Relaxed point defects in NaSr5Ge5N2 (Pmmn)

Each is one defect in a periodic cell, named by the atoms that it adds and removes. Nearby atoms may have rearranged, and its site needn't be the most stable one. Unless it was free, the lattice is the bulk crystal's, which may come from another functional.

One N vacancy (Ge30N11Na6Sr30), relaxed in r2SCAN:
77
Lattice="3.9809 0 9.0154 11.9428 0 0 23.8856 18.0235 0" pbc="T T T"
Sr 22.896 16.815 1.043
Sr 26.872 16.817 1.04
Sr 30.845 16.8 1.033
Sr 14.925 10.211 1.071
Sr 18.909 10.204 1.074
Sr 22.892 10.203 1.075
Ge 6.969 2.203 1.246
Ge 10.94 2.201 1.247
Ge 14.933 2.198 1.26
Ge 10.961 6.821 1.316
Ge 14.93 6.815 1.303
Ge 18.892 6.837 1.32
Sr 20.901 13.504 1.4
Sr 24.878 13.509 1.399
Sr 28.862 13.504 1.399
Na 8.941 4.53 2.197
Na 16.921 4.523 2.217
Ge 4.993 1.018 2.274
Ge 8.939 1.007 2.258
Ge 12.938 1.05 2.313
Na 12.949 4.482 2.322
Ge 12.946 7.97 2.36
Ge 16.902 7.989 2.359
Ge 20.907 7.978 2.354
N 18.909 12.017 2.681
N 22.892 12.021 2.681
N 26.868 12.024 2.68
N 22.89 15.003 2.663
N 26.87 15.006 2.66
N 30.852 14.995 2.658
Ge 22.893 13.517 3.817
Ge 26.868 13.52 3.815
Ge 30.852 13.512 3.815
Sr 24.88 16.01 4.235
Sr 28.865 15.995 4.231
Sr 32.84 15.995 4.229
Sr 16.913 11.023 4.259
Sr 20.904 11.022 4.259
Sr 24.882 11.021 4.26
Sr 10.825 2.017 4.638
Sr 15.049 2.013 4.649
Sr 6.965 2.006 4.739
Sr 14.883 6.914 4.792
Sr 22.937 6.912 4.786
Sr 18.908 7.014 4.776
Ge 8.963 4.505 5.207
Ge 16.908 4.504 5.215
Ge 12.942 4.311 5.413
N 8.918 3 6.316
N 16.959 3 6.325
N 16.914 5.976 6.374
N 20.904 5.975 6.37
N 12.937 5.868 6.506
Ge 18.909 10.033 6.699
Ge 22.899 10.016 6.701
Ge 26.862 10.014 6.703
Ge 26.869 17.041 6.662
Ge 30.852 17.001 6.666
Ge 34.836 17.041 6.659
Na 22.894 13.517 6.805
Na 26.868 13.519 6.804
Na 30.851 13.514 6.8
Sr 18.908 4.485 7.637
Sr 10.829 4.604 7.711
Sr 15.048 4.604 7.725
Ge 20.905 11.189 7.73
Ge 24.881 11.184 7.736
Ge 28.855 11.19 7.729
Ge 24.882 15.873 7.697
Ge 28.854 15.853 7.694
Ge 32.848 15.851 7.69
Sr 8.953 1.194 7.933
Sr 16.922 1.196 7.943
Sr 12.939 1.173 7.967
Sr 16.928 7.827 7.97
Sr 20.891 7.828 7.967
Sr 24.879 7.787 7.997
